Relaxed crystal structures

KRh2O4 (Pmmn), relaxed in r2SCAN:
{"group": "Pmmn", "origin": 2, "cell": {"a": 6.14, "b": 12.356, "c": 5.315}, "sites": [["K", "2a", 0.25, 0.25, 0.0375], ["K", "2b", 0.25, 0.75, 0.3541], ["Rh", "4e", 0.25, -0.0029, -0.0018], ["Rh", "4d", 0, 0, 0.5], ["O", "4e", 0.25, 0.0751, 0.3301], ["O", "4e", 0.25, 0.9208, 0.6654], ["O", "8g", 0.0028, 0.0806, 0.8342]]}

AgCo2O4 (P2/m), relaxed in r2SCAN:
{"group": "P2/m", "cell": {"a": 4.855, "b": 2.811, "c": 6.382, "beta": 107.05}, "sites": [["Ag", "1a", 0, 0, 0], ["Co", "1g", 0.5, 0, 0.5], ["Co", "1f", 0, 0.5, 0.5], ["O", "2m", 0.1036, 0, 0.3412], ["O", "2n", 0.6096, 0.5, 0.3485]]}

Co2PdO4 (P-3m1), relaxed in r2SCAN:
{"group": "P-3m1", "cell": {"a": 2.81, "c": 10.401}, "sites": [["Pd", "1a", 0, 0, 0], ["Co", "2d", "1/3", "2/3", 0.2871], ["O", "2c", 0, 0, 0.1914], ["O", "2d", "1/3", "2/3", 0.6279]]}

TlPd2O4 (I41/a), relaxed in r2SCAN:
{"group": "I4_1/a", "origin": 2, "cell": {"a": 5.745, "c": 10.21}, "sites": [["Tl", "4b", 0, 0.25, 0.625], ["Pd", "8c", 0, 0, 0], ["O", "16f", 0.1651, 0.9472, 0.1695]]}

TlRh2O4 (R-3m), relaxed in r2SCAN:
{"group": "R-3m", "cell": {"a": 6.145, "c": 19.245}, "sites": [["Tl", "6c", 0, 0, 0.1704], ["Rh", "3a", 0, 0, 0], ["Rh", "9e", 0.5, 0, 0], ["O", "6c", 0, 0, 0.3807], ["O", "18h", 0.8336, 0.1664, 0.0515]]}

TlRh2O4 (R-3m), no spin, relaxed in r2SCAN:
{"group": "R-3m", "cell": {"a": 6.145, "c": 19.245}, "sites": [["Tl", "6c", 0, 0, 0.1703], ["Rh", "3a", 0, 0, 0], ["Rh", "9e", 0.5, 0, 0], ["O", "6c", 0, 0, 0.3807], ["O", "18h", 0.8336, 0.1664, 0.0515]]}

LiRh2O4 (P2/m), relaxed in r2SCANh:
{"group": "P2/m", "cell": {"a": 5.272, "b": 3.011, "c": 5.174, "beta": 112.96}, "sites": [["Li", "1f", 0, 0.5, 0.5], ["Rh", "1a", 0, 0, 0], ["Rh", "1e", 0.5, 0.5, 0], ["O", "2m", 0.7549, 0, 0.2174], ["O", "2n", 0.2415, 0.5, 0.2011]]}

NaCo2O4 (R-3m), relaxed in r2SCAN:
{"group": "R-3m", "cell": {"a": 5.591, "c": 16.513}, "sites": [["Na", "6c", 0, 0, 0.1692], ["Co", "3a", 0, 0, 0], ["Co", "9e", 0.5, 0, 0], ["O", "6c", 0, 0, 0.3887], ["O", "18h", 0.834, 0.166, 0.0594]]}

TlRh2O4 (Fd-3m), relaxed in r2SCAN:
{"group": "Fd-3m", "origin": 2, "cell": {"a": 9.022}, "sites": [["Tl", "8a", 0.125, 0.125, 0.125], ["Rh", "16d", 0.5, 0.5, 0.5], ["O", "32e", 0.2746, 0.2746, 0.2746]]}
